Relaxed structures: F-43m LuNiSb(110) on Fm-3m HfO2(110)

2 cells of LuNiSb(110) on 3 of HfO2(110), with [001] along [1-1-2]; the film is strained by −0.5% and −0.5% in the plane and +0.4% along its normal. The learned potential PET-MAD placed the film on the substrate, for up to three pairs of terminations. DFT then relaxed up to 6 Å on each side of the interface, with the rest of the substrate held and the rest of the film rigid, and the same atoms of each slab alone.

The strained slab of F-43m LuNiSb(110) alone (22 Lu, 22 Ni and 22 Sb atoms), relaxed in r2SCAN+rVV10:
66
Lattice="3.5624 5.0379 0 -7.1247 5.0379 0 0 0 35.84" pbc="T T F"
Sb -3.548 2.536 6.826
Sb -7.11 5.055 6.826
Lu -1.77 5.051 6.974
Lu -5.332 7.57 6.974
Ni -0.893 2.512 7.125
Ni -4.456 5.031 7.126
Lu -1.763 1.283 9.114
Lu -5.325 3.802 9.114
Sb 0.028 3.815 9.13
Sb -3.534 6.334 9.13
Ni -0.904 6.276 9.149
Ni -4.466 8.795 9.149
Sb -3.547 2.538 11.324
Ni -0.871 2.544 11.333
Sb -7.109 5.057 11.324
Ni -4.433 5.063 11.333
Lu -1.767 5.055 11.327
Lu -5.329 7.574 11.327
Lu -1.762 1.286 13.518
Lu -5.324 3.805 13.518
Sb 0.019 3.801 13.518
Ni 2.69 3.803 13.519
Sb -3.544 6.32 13.518
Ni -0.872 6.322 13.519
Sb -3.544 2.541 15.719
Ni -0.872 2.544 15.72
Sb -7.106 5.06 15.719
Ni -4.435 5.063 15.72
Lu -1.762 5.064 15.72
Lu -5.324 7.583 15.72
Lu -1.762 1.286 17.921
Lu -5.324 3.805 17.921
Sb 0.019 3.801 17.92
Ni 2.69 3.803 17.921
Sb -3.544 6.32 17.92
Ni -0.872 6.322 17.921
Sb -3.544 2.541 20.121
Ni -0.872 2.544 20.122
Sb -7.106 5.06 20.121
Ni -4.435 5.063 20.122
Lu -1.762 5.064 20.122
Lu -5.324 7.583 20.122
Lu -1.762 1.286 22.323
Lu -5.324 3.805 22.323
Sb 0.019 3.801 22.323
Ni 2.69 3.803 22.323
Sb -3.544 6.32 22.323
Ni -0.872 6.322 22.323
Sb -3.545 2.538 24.515
Ni -0.873 2.542 24.521
Lu 1.799 2.544 24.512
Sb -7.108 5.056 24.515
Ni -4.435 5.061 24.521
Lu -1.764 5.063 24.512
Lu -1.764 1.28 26.728
Lu -5.326 3.798 26.728
Sb 0.024 3.81 26.719
Ni 2.677 3.786 26.707
Sb -3.538 6.329 26.719
Ni -0.885 6.305 26.707
Ni -0.898 2.503 28.762
Ni -4.46 5.022 28.762
Lu -1.754 5.074 28.921
Lu -5.317 7.593 28.921
Sb -3.536 2.552 29.003
Sb -7.098 5.071 29.003
